Relaxed structures: Fm-3m LaMg3(110) on P4/mmm PdHg(101)

4 cells of LaMg3(110) on 11 of PdHg(101), with [1-11] along [1-4-1]; the film is strained by +3.2% and −0.7% in the plane and −0.3% along its normal. The learned potential PET-MAD placed the film on the substrate, for up to three pairs of terminations. DFT then relaxed up to 6 Å on each side of the interface, with the rest of the substrate held and the rest of the film rigid, and the same atoms of each slab alone.

The interface (55 Hg, 20 La, 60 Mg and 55 Pd atoms), relaxed in r2SCAN+rVV10:
190
Lattice="-12.1195 -4.8528 0 9.0897 -9.7056 0 0 0 35.84" pbc="T T F"
Hg -4.552 -10.145 6.598
Hg -1.523 -10.145 6.598
Hg 1.507 -10.145 6.598
Hg 4.537 -10.145 6.598
Hg 7.567 -10.145 6.598
Hg -10.612 -5.292 6.598
Hg -7.582 -5.292 6.598
Hg -4.552 -5.292 6.598
Hg -1.522 -5.292 6.598
Hg 1.507 -5.292 6.598
Hg 4.537 -5.292 6.598
Pd -3.037 -12.541 6.872
Pd -0.007 -12.541 6.872
Pd -9.097 -7.688 6.872
Pd -6.067 -7.688 6.872
Pd -3.037 -7.688 6.872
Pd -0.007 -7.688 6.872
Pd 3.023 -7.688 6.872
Pd 6.053 -7.688 6.872
Pd -6.067 -2.835 6.872
Pd -3.037 -2.835 6.872
Pd -0.007 -2.835 6.872
Hg -1.519 -13.019 9.132
Pd -6.061 -10.562 9.114
Pd -3.031 -10.562 9.114
Pd -0.001 -10.562 9.114
Pd 3.029 -10.562 9.114
Pd 6.059 -10.562 9.114
Hg -7.579 -8.166 9.132
Hg -4.549 -8.166 9.132
Hg -1.519 -8.166 9.132
Hg 1.511 -8.166 9.132
Hg 4.54 -8.166 9.132
Hg 7.57 -8.166 9.132
Pd -9.091 -5.709 9.114
Pd -6.061 -5.709 9.114
Pd -3.031 -5.709 9.114
Pd -0.001 -5.709 9.114
Pd 3.029 -5.709 9.114
Hg -7.579 -3.314 9.132
Hg -4.549 -3.314 9.132
Hg -1.519 -3.314 9.132
Hg 1.511 -3.314 9.132
Pd -0.001 -0.856 9.114
Pd -3.03 -13.489 11.462
Hg -4.545 -11.063 11.462
Hg -1.515 -11.063 11.462
Hg 1.515 -11.063 11.462
Hg 4.545 -11.063 11.462
Pd -6.06 -8.636 11.462
Pd -3.03 -8.636 11.462
Pd 0 -8.636 11.462
Pd 3.03 -8.636 11.462
Pd 6.06 -8.636 11.462
Hg -10.605 -6.21 11.462
Hg -7.575 -6.21 11.462
Hg -4.545 -6.21 11.462
Hg -1.515 -6.21 11.462
Hg 1.515 -6.21 11.462
Hg 4.545 -6.21 11.462
Pd -9.09 -3.783 11.462
Pd -6.06 -3.783 11.462
Pd -3.03 -3.783 11.462
Pd 0 -3.783 11.462
Pd 3.03 -3.783 11.462
Hg -1.515 -1.357 11.462
Pd -3.128 -6.656 13.689
Pd 0.083 -6.674 13.703
Pd 6.075 -6.634 13.742
Pd -2.984 -11.588 13.762
Pd 0.033 -11.509 13.827
Pd 3.012 -11.535 13.807
Hg -1.568 -9.14 13.763
Hg 7.47 -9.07 13.775
Pd -9.105 -6.703 13.79
Pd -6.082 -6.654 13.838
Pd 3.016 -6.685 13.823
Hg -10.493 -4.231 13.783
Hg -4.54 -4.194 13.82
Hg -1.461 -4.207 13.819
Pd -3.043 -1.832 13.814
Pd -0.03 -1.789 13.772
Hg -7.577 -9.104 13.872
Hg -4.559 -9.077 13.933
Hg 1.537 -9.085 13.872
Hg 1.508 -4.248 13.899
Hg 4.517 -9.088 13.962
Hg -7.57 -4.258 13.959
Hg -1.532 -7.057 15.803
Pd -3.03 -14.348 15.874
Hg -4.399 -11.762 16.106
Pd -0.123 -9.51 16.114
Hg 4.619 -6.765 16.109
Pd -2.921 -4.595 16.111
Hg -7.665 -7.176 16.177
Hg 1.349 -2.245 16.181
Hg -1.487 -11.944 16.294
Hg 1.46 -11.905 16.294
Hg -4.54 -6.818 16.284
Pd -5.864 -4.327 16.316
Hg -1.608 -2.043 16.318
Hg -4.49 -1.902 16.26
Pd 2.879 -9.492 16.428
Pd -2.991 -9.363 16.397
Hg 1.413 -7.094 16.398
Pd -0.117 -4.674 16.436
Pd 2.895 -4.668 16.355
Pd -5.929 -9.363 16.486
Pd 6.079 -9.108 16.518
Pd -9.119 -4.828 16.576
Mg -3.723 -4.001 18.447
La -3.08 -14.081 18.493
Mg 0.772 -9.484 18.491
Mg -4.493 -8.432 18.533
Mg 1.539 -5.222 18.542
Mg -5.45 -11.513 18.588
La -6.611 -5.558 18.634
Mg 0.059 -12.862 18.67
Mg 5.965 -10.53 18.689
Mg -2.184 -10.436 18.75
Mg -7.6 -9.206 18.677
La 3.652 -8.034 18.733
Mg -9.674 -6.771 18.668
La -1.507 -6.729 18.722
Mg 3.021 -11.626 18.811
Mg -0.709 -3.199 18.788
Mg -2.671 -12.284 21.273
Mg 6.415 -8.6 21.302
Mg -7.187 -7.401 21.299
Mg 1.124 -7.38 21.271
Mg -4.151 -6.192 21.273
Mg 4.139 -6.143 21.333
Mg -9.467 -4.959 21.347
Mg -0.372 -1.292 21.289
La 0.377 -11.015 21.382
Mg 3.439 -9.862 21.392
La -4.925 -9.841 21.402
Mg -1.895 -8.627 21.354
Mg -1.139 -4.939 21.393
Mg -6.482 -3.735 21.361
La 1.885 -3.732 21.391
La -3.413 -2.575 21.386
La -3.036 -14.068 23.996
Mg 0.009 -12.894 23.996
Mg -5.293 -11.681 23.996
Mg 3.024 -11.64 23.997
Mg -2.278 -10.427 23.997
Mg 6.038 -10.387 23.997
Mg -7.58 -9.214 23.997
Mg 0.736 -9.173 23.997
Mg -4.566 -7.96 23.997
La 3.781 -8.002 23.996
La -1.521 -6.788 23.996
Mg -9.869 -6.747 23.997
La -6.823 -5.575 23.996
Mg 1.524 -5.615 23.996
Mg -3.778 -4.402 23.996
Mg -0.763 -3.148 23.997
Mg -2.675 -12.216 26.548
Mg 3.426 -9.855 26.546
Mg -1.876 -8.642 26.546
Mg -7.178 -7.428 26.546
Mg 4.142 -6.149 26.548
Mg -1.16 -4.936 26.548
Mg -6.463 -3.723 26.548
Mg -0.361 -1.362 26.546
Mg 6.435 -8.613 26.633
Mg 1.133 -7.399 26.633
Mg -4.17 -6.186 26.633
Mg -9.472 -4.973 26.633
La 0.375 -11.031 26.662
La -4.928 -9.818 26.662
La 1.89 -3.752 26.662
La -3.413 -2.539 26.662
Mg 3.021 -11.643 29.005
Mg -2.281 -10.43 29.005
Mg -7.583 -9.216 29.005
Mg -0.766 -3.151 29.005
La -3.042 -14.071 29.13
La 3.775 -8.005 29.13
La -1.527 -6.792 29.13
La -6.83 -5.579 29.13
Mg 0.015 -12.827 29.332
Mg -5.287 -11.614 29.332
Mg 6.021 -10.46 29.342
Mg 0.718 -9.247 29.342
Mg -4.584 -8.033 29.342
Mg -9.886 -6.82 29.342
Mg 1.53 -5.548 29.332
Mg -3.772 -4.334 29.332

The strained slab of Fm-3m LaMg3(110) alone (20 La and 60 Mg atoms), relaxed in r2SCAN+rVV10:
80
Lattice="-12.1195 -4.8528 0 9.0897 -9.7056 0 0 0 24" pbc="T T F"
Mg 5.997 -10.459 6.549
Mg 0.696 -9.248 6.548
Mg -4.605 -8.034 6.549
Mg 1.518 -5.487 6.55
Mg 0.003 -12.77 6.552
Mg -5.3 -11.554 6.551
Mg -9.908 -6.817 6.551
Mg -3.783 -4.276 6.551
La -3.06 -14.04 6.709
La 3.758 -7.974 6.71
La -1.543 -6.761 6.709
La -6.845 -5.548 6.709
Mg 3.001 -11.613 6.923
Mg -2.301 -10.4 6.923
Mg -7.603 -9.187 6.923
Mg -0.786 -3.121 6.924
La 0.353 -11.007 9.293
La -4.95 -9.794 9.293
Mg 6.411 -8.581 9.3
Mg 1.109 -7.368 9.3
Mg -4.193 -6.155 9.3
Mg -9.495 -4.941 9.301
La 1.867 -3.728 9.293
La -3.435 -2.514 9.293
Mg -2.698 -12.216 9.387
Mg 3.403 -9.799 9.387
Mg -1.899 -8.585 9.387
Mg -7.202 -7.372 9.387
Mg 4.119 -6.15 9.388
Mg -1.183 -4.937 9.388
Mg -6.486 -3.724 9.387
Mg -0.384 -1.306 9.387
La -3.058 -14.04 12.005
Mg -0.013 -12.867 12.005
Mg -5.315 -11.654 12.005
Mg 3.002 -11.613 12.006
Mg -2.3 -10.4 12.006
Mg 6.016 -10.359 12.005
Mg -7.602 -9.187 12.006
Mg 0.714 -9.146 12.005
La 3.759 -7.974 12.005
Mg -4.588 -7.933 12.005
La -1.543 -6.761 12.005
Mg -9.891 -6.72 12.005
Mg 1.502 -5.588 12.005
La -6.845 -5.548 12.005
Mg -3.8 -4.375 12.005
Mg -0.785 -3.121 12.006
Mg -2.698 -12.188 14.557
Mg 3.404 -9.828 14.555
Mg -1.898 -8.614 14.555
Mg 6.413 -8.585 14.641
Mg -7.2 -7.401 14.555
Mg 1.11 -7.372 14.641
Mg -4.192 -6.159 14.641
Mg 4.12 -6.122 14.557
Mg -9.494 -4.946 14.641
Mg -1.183 -4.909 14.557
Mg -6.485 -3.696 14.557
Mg -0.383 -1.335 14.555
La 0.352 -11.004 14.67
La -4.95 -9.791 14.67
La 1.867 -3.725 14.67
La -3.435 -2.512 14.67
Mg 2.999 -11.616 17.014
Mg -2.303 -10.402 17.014
Mg -7.605 -9.189 17.014
Mg -0.788 -3.123 17.014
La -3.065 -14.044 17.139
La 3.753 -7.978 17.139
La -1.55 -6.765 17.139
La -6.852 -5.552 17.139
Mg -0.007 -12.8 17.34
Mg -5.309 -11.586 17.34
Mg 1.508 -5.52 17.34
Mg -3.794 -4.307 17.34
Mg 5.998 -10.433 17.351
Mg 0.696 -9.219 17.351
Mg -4.606 -8.006 17.351
Mg -9.908 -6.793 17.351
